Relaxed structures: 4H SiC(11-20) on R-3c Ga2O3(01-12)

1 cell of SiC(11-20) on 2 of Ga2O3(01-12), with [1-100] along [01-1-1]; the film is strained by −0.1% and −0.9% in the plane and +0.2% along its normal. The learned potential PET-MAD placed the film on the substrate, for up to three pairs of terminations. DFT then relaxed up to 6 Å on each side of the interface, with the rest of the substrate held and the rest of the film rigid, and the same atoms of each slab alone.

The strained slab of 4H SiC(11-20) alone (48 C and 48 Si atoms), relaxed in r2SCAN+rVV10:
96
Lattice="0 5.3197 0 -9.971 0 0 0 0 30.24" pbc="T T F"
C -5.325 1.336 6.611
C -0.339 1.327 6.611
C -2.858 3.092 6.705
C -7.844 4.89 6.705
Si -7.06 1.152 6.847
Si -2.074 1.51 6.846
Si -4.585 2.922 6.895
Si -9.571 5.06 6.895
Si -4.684 0.454 8.117
Si -9.669 2.208 8.117
C -2.812 0.445 8.166
C -7.798 2.218 8.166
Si -7.184 3.977 8.156
C -5.317 4.011 8.184
Si -2.199 4.005 8.156
C -0.332 3.971 8.184
Si -7.165 1.316 9.736
C -5.29 1.325 9.717
Si -2.179 1.345 9.737
C -0.304 1.337 9.717
Si -4.673 3.106 9.742
C -2.793 3.122 9.735
Si -9.659 4.876 9.742
C -7.779 4.859 9.736
Si -4.677 0.449 11.262
C -2.796 0.449 11.267
Si -9.663 2.212 11.262
C -7.782 2.213 11.266
Si -7.17 3.988 11.271
C -5.297 3.994 11.273
Si -2.185 3.993 11.271
C -0.312 3.988 11.273
Si -7.17 1.33 12.809
C -5.295 1.33 12.81
Si -2.184 1.333 12.809
C -0.309 1.332 12.81
Si -4.674 3.104 12.81
C -2.794 3.106 12.81
Si -9.66 4.877 12.81
C -7.779 4.873 12.81
Si -7.17 3.99 14.35
Si -2.184 3.993 14.35
Si -4.674 0.445 14.35
C -2.794 0.447 14.35
Si -9.66 2.217 14.35
C -7.779 2.214 14.35
C -5.295 3.99 14.351
C -0.309 3.992 14.35
Si -7.17 1.33 15.89
C -5.295 1.33 15.891
Si -2.184 1.333 15.891
C -0.309 1.332 15.891
Si -4.674 3.104 15.891
C -2.794 3.106 15.891
Si -9.66 4.877 15.891
C -7.779 4.873 15.891
Si -4.674 0.445 17.431
C -2.794 0.447 17.431
Si -9.66 2.217 17.431
C -7.779 2.214 17.431
Si -7.17 3.99 17.431
C -5.295 3.99 17.432
Si -2.184 3.993 17.431
C -0.309 3.992 17.431
Si -7.17 1.326 18.968
C -5.297 1.334 18.966
Si -2.186 1.336 18.968
C -0.312 1.329 18.966
Si -4.676 3.107 18.974
C -2.797 3.11 18.969
Si -9.661 4.874 18.973
C -7.781 4.872 18.97
Si -4.671 0.447 20.489
C -2.791 0.462 20.507
Si -9.657 2.214 20.489
C -7.778 2.198 20.507
Si -7.17 3.975 20.494
C -5.293 3.989 20.521
Si -2.185 4.005 20.494
C -0.307 3.994 20.52
Si -7.176 1.306 22.081
C -0.328 1.31 22.056
C -5.313 1.352 22.057
Si -2.193 1.355 22.081
Si -4.678 3.11 22.106
C -2.813 3.109 22.062
Si -9.664 4.871 22.105
C -7.797 4.872 22.062
Si -4.572 0.252 23.333
Si -9.557 2.407 23.334
Si -7.047 3.79 23.362
Si -2.062 4.189 23.362
C -2.847 0.442 23.53
C -7.832 2.216 23.53
C -5.324 4.003 23.605
C -0.338 3.977 23.606
